Relaxed structures from a DFT study of Ti(CH3)Cp adsorbed on Si-terminated C54-TiSi2(111)

They can include metastable forms and reference structures, such as a clean host or a free molecule. Learned potentials proposed many of the starting structures, and made any amorphous part.

A slab (C6H8Si48Ti25), relaxed in rev-vdW-DF2 with the first 30 atoms held:
87
Lattice="11.8869 0 0 -3.2621 11.4608 0 0 0 25" pbc="T T F"
Si 0.07 2.651 6
Si 6.014 2.651 6
Si 2.945 6.471 6
Si 8.889 6.471 6
Si -0.123 10.292 6
Si 5.82 10.292 6
Si 3.042 1.896 6.934
Si 8.986 1.896 6.934
Si -0.026 5.716 6.934
Si 5.917 5.716 6.934
Si 2.849 9.536 6.934
Si 8.792 9.536 6.934
Ti 5.072 0.384 7.256
Ti 11.016 0.384 7.256
Ti 2.004 4.204 7.256
Ti 7.947 4.204 7.256
Ti -1.065 8.024 7.256
Ti 4.879 8.024 7.256
Ti -0.968 3.448 8.19
Ti 4.975 3.448 8.19
Ti 1.907 7.269 8.19
Ti 7.85 7.269 8.19
Ti -1.162 11.089 8.19
Ti 4.782 11.089 8.19
Si 1.062 1.936 8.512
Si 7.005 1.936 8.512
Si 3.937 5.757 8.512
Si 9.88 5.757 8.512
Si 0.868 9.577 8.512
Si 6.812 9.577 8.512
Si 3.816 8.856 9.441
Si 4.001 1.212 9.463
Si 9.931 1.21 9.455
Si 0.907 5.027 9.456
Si 6.869 5.033 9.462
Si -2.16 8.869 9.456
Si 8.857 3.447 9.733
Si 2.917 3.451 9.74
Si -0.174 7.284 9.738
Si 5.806 7.277 9.743
Si 2.72 11.079 9.728
Si 8.674 11.109 9.739
Si 5.888 2.709 10.546
Si 2.834 6.502 10.546
Si 8.762 6.531 10.49
Si -0.258 10.331 10.537
Si 5.71 10.335 10.514
Si -0.065 2.69 10.554
Ti 1.788 8.794 11.028
Ti 7.922 1.17 11.132
Ti -1.082 5.012 11.144
Ti 7.738 8.822 11.15
Ti 1.999 1.187 11.166
Ti 4.867 5.016 11.165
Ti 4.952 0.48 11.883
Ti 10.846 0.454 11.884
Ti 1.862 4.253 11.906
Ti 7.789 4.276 11.895
Ti 4.711 8.102 11.871
Ti -1.109 8.139 12.037
Si 0.786 6.552 12.177
Si 3.816 2.76 12.279
Si 9.736 2.754 12.26
Si 6.635 6.588 12.303
Si 3.52 10.339 12.3
Si -2.362 10.403 12.307
Si 8.962 6.444 12.804
Si 0.184 2.629 12.918
Si 6.154 2.614 12.91
Si 5.884 10.292 12.86
Si -0.07 10.453 12.918
Si 3.033 6.497 12.96
Ti 1.675 8.747 13.948
H -1.342 7.7 13.971
C -0.392 7.988 14.525
H 4.598 8.514 15.036
H 3.582 11.015 14.998
H -0.178 7.04 15.052
H -0.801 8.714 15.245
C 3.616 8.812 15.395
C 3.076 10.123 15.356
C 1.773 10.08 15.924
C 2.654 7.955 15.993
H 1.106 10.929 16.056
H 2.771 6.89 16.178
C 1.53 8.745 16.336
H 0.64 8.387 16.842

A slab (C6H8Si48Ti25, net moment 0.3 μB), relaxed in rev-vdW-DF2 with the first 30 atoms held:
87
Lattice="11.8869 0 0 -3.2621 11.4608 0 0 0 25" pbc="T T F"
Si 0.07 2.651 6
Si 6.014 2.651 6
Si 2.945 6.471 6
Si 8.889 6.471 6
Si -0.123 10.292 6
Si 5.82 10.292 6
Si 3.042 1.896 6.934
Si 8.986 1.896 6.934
Si -0.026 5.716 6.934
Si 5.917 5.716 6.934
Si 2.849 9.536 6.934
Si 8.792 9.536 6.934
Ti 5.072 0.384 7.256
Ti 11.016 0.384 7.256
Ti 2.004 4.204 7.256
Ti 7.947 4.204 7.256
Ti -1.065 8.024 7.256
Ti 4.879 8.024 7.256
Ti -0.968 3.448 8.19
Ti 4.975 3.448 8.19
Ti 1.907 7.269 8.19
Ti 7.85 7.269 8.19
Ti -1.162 11.089 8.19
Ti 4.782 11.089 8.19
Si 1.062 1.936 8.512
Si 7.005 1.936 8.512
Si 3.937 5.757 8.512
Si 9.88 5.757 8.512
Si 0.868 9.577 8.512
Si 6.812 9.577 8.512
Si 9.927 1.22 9.443
Si 4.005 1.212 9.464
Si 0.923 5.017 9.457
Si 6.867 5.034 9.455
Si -2.128 8.841 9.457
Si 3.803 8.841 9.462
Si 2.91 3.451 9.749
Si 8.862 3.456 9.729
Si -0.141 7.273 9.728
Si 5.793 7.278 9.745
Si 2.737 11.087 9.736
Si 8.677 11.066 9.683
Si 5.905 2.69 10.524
Si 2.823 6.514 10.543
Si 8.77 6.526 10.542
Si -0.228 10.342 10.545
Si -0.092 2.69 10.601
Si 5.693 10.341 10.569
Ti 1.978 1.174 11.103
Ti -1.086 5.021 11.086
Ti 4.876 4.992 11.14
Ti 1.806 8.82 11.138
Ti 7.741 8.823 11.118
Ti 7.963 1.193 11.172
Ti 10.916 0.418 11.777
Ti 4.944 0.446 11.897
Ti 1.79 4.196 11.936
Ti 7.838 4.265 11.899
Ti -1.193 8.082 11.9
Ti 4.762 8.098 11.933
Si -2.309 10.371 12.233
Si 3.669 10.405 12.246
Si 3.779 2.73 12.281
Si 0.749 6.546 12.263
Si 6.708 6.555 12.254
Si 9.912 2.806 12.391
Si 6.104 2.668 12.869
Si 3.088 6.382 12.894
Si 9.051 6.413 12.902
Si 0.021 10.242 12.91
Si 6.045 10.282 12.968
Si 0.35 2.326 13.14
Ti 10.164 1.092 14.303
H 1.626 1.189 14.728
H 7.151 0.774 14.753
C 0.597 1.526 14.947
H 8.141 3.255 15.167
H 0.114 0.57 15.281
C 8.034 1.024 15.336
C 8.558 2.327 15.548
H 0.628 2.217 15.801
C 8.861 0.092 16.027
H 5.443 10.479 16.08
C 9.719 2.202 16.352
C 9.899 0.822 16.656
H 10.357 3.022 16.675
H 10.7 0.401 17.26

A slab (C6H8Si48Ti25), relaxed in rev-vdW-DF2 with the first 30 atoms held:
87
Lattice="11.8869 0 0 -3.2621 11.4608 0 0 0 25" pbc="T T F"
Si 0.07 2.651 6
Si 6.014 2.651 6
Si 2.945 6.471 6
Si 8.889 6.471 6
Si -0.123 10.292 6
Si 5.82 10.292 6
Si 3.042 1.896 6.934
Si 8.986 1.896 6.934
Si -0.026 5.716 6.934
Si 5.917 5.716 6.934
Si 2.849 9.536 6.934
Si 8.792 9.536 6.934
Ti 5.072 0.384 7.256
Ti 11.016 0.384 7.256
Ti 2.004 4.204 7.256
Ti 7.947 4.204 7.256
Ti -1.065 8.024 7.256
Ti 4.879 8.024 7.256
Ti -0.968 3.448 8.19
Ti 4.975 3.448 8.19
Ti 1.907 7.269 8.19
Ti 7.85 7.269 8.19
Ti -1.162 11.089 8.19
Ti 4.782 11.089 8.19
Si 1.062 1.936 8.512
Si 7.005 1.936 8.512
Si 3.937 5.757 8.512
Si 9.88 5.757 8.512
Si 0.868 9.577 8.512
Si 6.812 9.577 8.512
Si 3.999 1.21 9.45
Si 6.856 5.043 9.448
Si 9.926 1.237 9.451
Si 0.916 5.023 9.467
Si -2.135 8.839 9.457
Si 3.798 8.845 9.462
Si 2.918 3.456 9.739
Si 8.85 3.467 9.725
Si -0.141 7.274 9.743
Si 5.791 7.278 9.745
Si 2.728 11.087 9.73
Si 8.671 11.07 9.683
Si 5.886 2.701 10.521
Si 2.82 6.519 10.541
Si 8.776 6.508 10.544
Si -0.234 10.329 10.534
Si -0.02 2.68 10.55
Si 5.692 10.341 10.57
Ti 2.009 1.166 11.101
Ti 7.923 1.195 11.119
Ti 4.866 4.999 11.13
Ti 1.802 8.825 11.146
Ti 7.734 8.811 11.114
Ti -1.091 4.967 11.176
Ti 10.894 0.447 11.776
Ti 4.922 0.448 11.889
Ti 1.846 4.256 11.906
Ti 7.799 4.267 11.877
Ti -1.207 8.088 11.9
Ti 4.756 8.114 11.923
Si -2.352 10.385 12.223
Si 3.781 2.74 12.283
Si 0.731 6.559 12.273
Si 6.681 6.564 12.269
Si 3.645 10.419 12.263
Si 9.65 2.644 12.608
Si 0.263 2.526 12.946
Si 6.118 2.612 12.864
Si 3.083 6.432 12.894
Si 9.024 6.424 12.902
Si -0.019 10.255 12.897
Si 6.006 10.311 12.966
Ti 10.606 0.859 14.34
C 9.201 2.694 14.588
H 8.326 3.361 14.6
H 8.881 9.676 14.911
H 8.759 1.752 15.019
H 1.684 0.498 15.129
H 9.933 3.126 15.292
C 8.57 10.58 15.431
C 0.699 0.315 15.556
C 7.335 10.759 16.117
H 6.55 10.014 16.224
C -0.055 1.23 16.337
H 0.255 2.238 16.605
C 10.604 0.605 16.68
H 9.805 1.047 17.272

A slab (C6H8Si48Ti25), relaxed in rev-vdW-DF2 with the first 30 atoms held:
87
Lattice="11.8869 0 0 -3.2621 11.4608 0 0 0 25" pbc="T T F"
Si 0.07 2.651 6
Si 6.014 2.651 6
Si 2.945 6.471 6
Si 8.889 6.471 6
Si -0.123 10.292 6
Si 5.82 10.292 6
Si 3.042 1.896 6.934
Si 8.986 1.896 6.934
Si -0.026 5.716 6.934
Si 5.917 5.716 6.934
Si 2.849 9.536 6.934
Si 8.792 9.536 6.934
Ti 5.072 0.384 7.256
Ti 11.016 0.384 7.256
Ti 2.004 4.204 7.256
Ti 7.947 4.204 7.256
Ti -1.065 8.024 7.256
Ti 4.879 8.024 7.256
Ti -0.968 3.448 8.19
Ti 4.975 3.448 8.19
Ti 1.907 7.269 8.19
Ti 7.85 7.269 8.19
Ti -1.162 11.089 8.19
Ti 4.782 11.089 8.19
Si 1.062 1.936 8.512
Si 7.005 1.936 8.512
Si 3.937 5.757 8.512
Si 9.88 5.757 8.512
Si 0.868 9.577 8.512
Si 6.812 9.577 8.512
Si 6.869 5.025 9.449
Si 3.996 1.204 9.461
Si 9.948 1.207 9.458
Si 0.926 5.036 9.461
Si 3.8 8.848 9.458
Si -2.142 8.859 9.454
Si 2.917 3.447 9.737
Si 8.863 3.45 9.714
Si 5.788 7.266 9.713
Si 2.725 11.094 9.714
Si -0.154 7.282 9.759
Si 8.665 11.088 9.759
Si -0.05 2.701 10.549
Si 5.883 2.702 10.549
Si 8.763 6.52 10.535
Si -0.27 10.308 10.495
Si 5.693 10.346 10.548
Si 2.833 6.528 10.553
Ti 7.733 8.8 11.045
Ti 1.991 1.173 11.139
Ti 7.929 1.19 11.109
Ti 4.875 5.013 11.133
Ti -1.08 5.011 11.151
Ti 1.805 8.839 11.157
Ti 4.986 0.466 11.874
Ti 10.871 0.453 11.929
Ti 7.793 4.228 11.88
Ti 1.872 4.273 11.902
Ti 4.762 8.074 11.884
Ti -1.269 8.093 12.013
Si 9.77 2.74 12.236
Si 0.756 6.569 12.22
Si 6.762 6.577 12.233
Si 3.82 2.749 12.256
Si 3.679 10.385 12.264
Si -2.404 10.399 12.454
Si -0.037 10.409 12.806
Si 0.217 2.624 12.914
Si 6.157 2.605 12.923
Si 9.046 6.23 12.911
Si 3.087 6.446 12.919
Si 6.03 10.188 12.893
H -0.592 8.063 13.908
Ti 8.123 8.503 13.977
C -1.53 8.283 14.512
H -1.259 9.215 15.037
H 5.849 6.625 15.076
H -1.503 7.443 15.224
H 5.255 9.239 15.222
C 6.516 7.408 15.428
C 6.216 8.797 15.472
C 7.813 7.227 15.967
C 7.335 9.478 16.03
H 8.324 6.275 16.088
H 7.414 10.55 16.194
C 8.311 8.506 16.346
H 9.269 8.704 16.814

A slab (C6H8Si48Ti25), relaxed in rev-vdW-DF2 with the first 30 atoms held:
87
Lattice="11.8869 0 0 -3.2621 11.4608 0 0 0 25" pbc="T T F"
Si 0.07 2.651 6
Si 6.014 2.651 6
Si 2.945 6.471 6
Si 8.889 6.471 6
Si -0.123 10.292 6
Si 5.82 10.292 6
Si 3.042 1.896 6.934
Si 8.986 1.896 6.934
Si -0.026 5.716 6.934
Si 5.917 5.716 6.934
Si 2.849 9.536 6.934
Si 8.792 9.536 6.934
Ti 5.072 0.384 7.256
Ti 11.016 0.384 7.256
Ti 2.004 4.204 7.256
Ti 7.947 4.204 7.256
Ti -1.065 8.024 7.256
Ti 4.879 8.024 7.256
Ti -0.968 3.448 8.19
Ti 4.975 3.448 8.19
Ti 1.907 7.269 8.19
Ti 7.85 7.269 8.19
Ti -1.162 11.089 8.19
Ti 4.782 11.089 8.19
Si 1.062 1.936 8.512
Si 7.005 1.936 8.512
Si 3.937 5.757 8.512
Si 9.88 5.757 8.512
Si 0.868 9.577 8.512
Si 6.812 9.577 8.512
Si 3.815 8.856 9.441
Si 4.001 1.212 9.463
Si 9.931 1.21 9.455
Si 0.907 5.026 9.456
Si 6.869 5.033 9.461
Si -2.16 8.868 9.456
Si 8.857 3.446 9.733
Si 2.917 3.451 9.739
Si -0.174 7.283 9.738
Si 5.805 7.277 9.743
Si 2.72 11.079 9.729
Si 8.674 11.109 9.739
Si 5.888 2.708 10.546
Si 2.834 6.502 10.546
Si 8.762 6.532 10.489
Si -0.259 10.33 10.538
Si 5.71 10.334 10.514
Si -0.065 2.69 10.554
Ti 1.788 8.794 11.028
Ti 7.921 1.17 11.132
Ti -1.083 5.012 11.144
Ti 1.999 1.187 11.166
Ti 4.866 5.015 11.165
Ti 7.738 8.822 11.15
Ti 4.951 0.479 11.883
Ti 10.846 0.455 11.884
Ti 1.861 4.252 11.905
Ti 7.789 4.275 11.895
Ti 4.71 8.102 11.871
Ti -1.11 8.138 12.036
Si 0.785 6.551 12.178
Si 3.815 2.76 12.279
Si 9.736 2.754 12.259
Si 6.634 6.588 12.302
Si 3.518 10.338 12.303
Si -2.362 10.403 12.308
Si 8.96 6.443 12.803
Si 0.183 2.628 12.918
Si 6.152 2.614 12.91
Si 5.881 10.296 12.86
Si -0.069 10.45 12.919
Si 3.032 6.496 12.96
H -1.356 7.711 13.97
Ti 1.669 8.735 13.951
C -0.399 7.975 14.524
H -0.196 7.018 15.037
H 4.609 8.607 15.015
H 3.478 11.059 15.034
H -0.794 8.698 15.255
C 3.618 8.852 15.387
C 3.019 10.138 15.382
C 2.701 7.938 15.97
C 1.723 10.021 15.955
H 2.871 6.876 16.133
H 1.017 10.833 16.11
C 1.543 8.665 16.336
H 0.674 8.255 16.838
